Relaxed structures: I4/mmm CsAuCl3(001) on Fm-3m Ar(100)

1 cell of CsAuCl3(001) on 4 of Ar(100), with [010] along [011]; the film is strained by −0.1% and −0.1% in the plane and +0.2% along its normal. The learned potential PET-MAD placed the film on the substrate, for up to three pairs of terminations. DFT then relaxed up to 6 Å on each side of the interface, with the rest of the substrate held and the rest of the film rigid, and the same atoms of each slab alone.

The interface (28 Ar, 10 Au, 30 Cl and 10 Cs atoms), relaxed in r2SCAN+rVV10:
78
Lattice="7.3206 0 0 0 7.3206 0 0 0 60.48" pbc="T T F"
Ar 3.604 3.652 6.742
Ar 7.265 3.652 6.742
Ar 3.604 7.312 6.742
Ar 7.265 7.312 6.742
Ar 1.801 1.823 9.481
Ar 5.461 1.823 9.481
Ar 1.801 5.484 9.481
Ar 5.461 5.484 9.481
Ar 0 0 12.209
Ar 3.66 0 12.209
Ar 0 3.66 12.209
Ar 3.66 3.66 12.209
Ar 1.83 1.83 14.797
Ar 5.49 1.83 14.797
Ar 1.83 5.49 14.797
Ar 5.49 5.49 14.797
Ar 0 0 17.386
Ar 3.66 0 17.386
Ar 0 3.66 17.386
Ar 3.66 3.66 17.386
Ar 5.423 1.702 20.132
Ar 1.758 1.855 20.096
Ar 5.567 5.384 20.1
Ar 1.907 5.529 20.11
Ar 3.647 3.598 22.689
Ar 0.013 7.241 22.799
Ar 7.315 3.588 22.932
Ar 3.679 7.267 23.938
Cl 7.3 7.186 27.259
Cs 7.302 3.528 27.511
Au 7.305 7.182 29.576
Cl 1.999 1.866 29.738
Cl 5.292 1.865 29.75
Au 3.646 3.521 29.738
Cl 2.001 5.178 29.739
Cl 5.293 5.175 29.753
Cl 7.31 7.178 31.903
Cs 7.304 3.516 32.435
Cs 3.643 7.177 32.37
Cl 3.639 3.516 32.766
Cl 1.655 1.509 35.074
Cl 5.643 1.531 35.083
Au 3.64 3.516 35.08
Cl 1.636 5.501 35.085
Cl 5.625 5.523 35.08
Au 7.3 7.176 35.08
Cl 3.64 3.516 37.395
Cs 7.301 3.515 37.78
Cs 3.639 7.177 37.782
Cl 7.3 7.176 38.167
Cl 5.297 1.84 40.486
Cl 1.964 1.863 40.481
Au 3.64 3.516 40.481
Cl 1.982 5.191 40.484
Cl 5.315 5.169 40.474
Au 7.3 7.176 40.481
Cl 7.3 7.177 42.796
Cs 7.299 3.517 43.182
Cs 3.641 7.175 43.181
Cl 3.639 3.516 43.567
Cl 1.655 1.509 45.875
Cl 5.643 1.531 45.884
Au 3.64 3.516 45.882
Cl 1.636 5.501 45.886
Cl 5.625 5.523 45.882
Au 7.3 7.176 45.882
Cl 3.64 3.516 48.196
Cs 7.303 3.511 48.539
Cs 3.64 7.173 48.6
Cl 7.305 7.171 49.07
Cl 1.978 1.854 51.25
Cl 5.301 1.851 51.244
Cl 5.302 5.172 51.241
Au 3.64 3.512 51.263
Cl 1.985 5.18 51.257
Au 7.304 7.173 51.392
Cs 7.3 3.516 53.497
Cl 7.3 7.174 53.708

The strained slab of I4/mmm CsAuCl3(001) alone (10 Au, 30 Cl and 10 Cs atoms), relaxed in r2SCAN+rVV10:
50
Lattice="7.3206 0 0 0 7.3206 0 0 0 40.32" pbc="T T F"
Cl 7.293 7.169 6.943
Cs 7.292 3.508 7.165
Au 7.295 7.168 9.258
Cl 1.985 1.855 9.41
Cl 5.282 1.853 9.415
Au 3.634 3.509 9.406
Cl 1.988 5.164 9.406
Cl 5.284 5.162 9.412
Cl 7.296 7.167 11.584
Cs 3.635 7.169 12.044
Cs 7.295 3.508 12.107
Cl 3.632 3.511 12.445
Cl 1.648 1.504 14.753
Cl 5.636 1.526 14.762
Au 3.633 3.511 14.759
Cl 1.629 5.496 14.764
Cl 5.617 5.518 14.759
Au 7.293 7.171 14.759
Cl 3.633 3.511 17.074
Cs 7.294 3.51 17.459
Cs 3.632 7.172 17.461
Cl 7.292 7.171 17.846
Cl 5.29 1.835 20.165
Cl 1.957 1.858 20.16
Au 3.633 3.511 20.16
Cl 1.975 5.187 20.163
Cl 5.308 5.165 20.153
Au 7.293 7.172 20.16
Cl 7.293 7.172 22.475
Cs 7.292 3.512 22.861
Cs 3.633 7.17 22.86
Cl 3.632 3.511 23.246
Cl 1.648 1.504 25.554
Cl 5.636 1.526 25.564
Au 3.633 3.511 25.561
Cl 1.629 5.496 25.566
Cl 5.617 5.518 25.561
Au 7.293 7.171 25.561
Cl 3.633 3.511 27.875
Cs 7.296 3.506 28.218
Cs 3.633 7.169 28.279
Cl 7.298 7.166 28.749
Cl 1.971 1.849 30.929
Cl 5.294 1.847 30.923
Au 3.633 3.508 30.942
Cl 1.977 5.175 30.936
Cl 5.295 5.168 30.921
Au 7.297 7.168 31.071
Cs 7.293 3.511 33.176
Cl 7.293 7.17 33.387
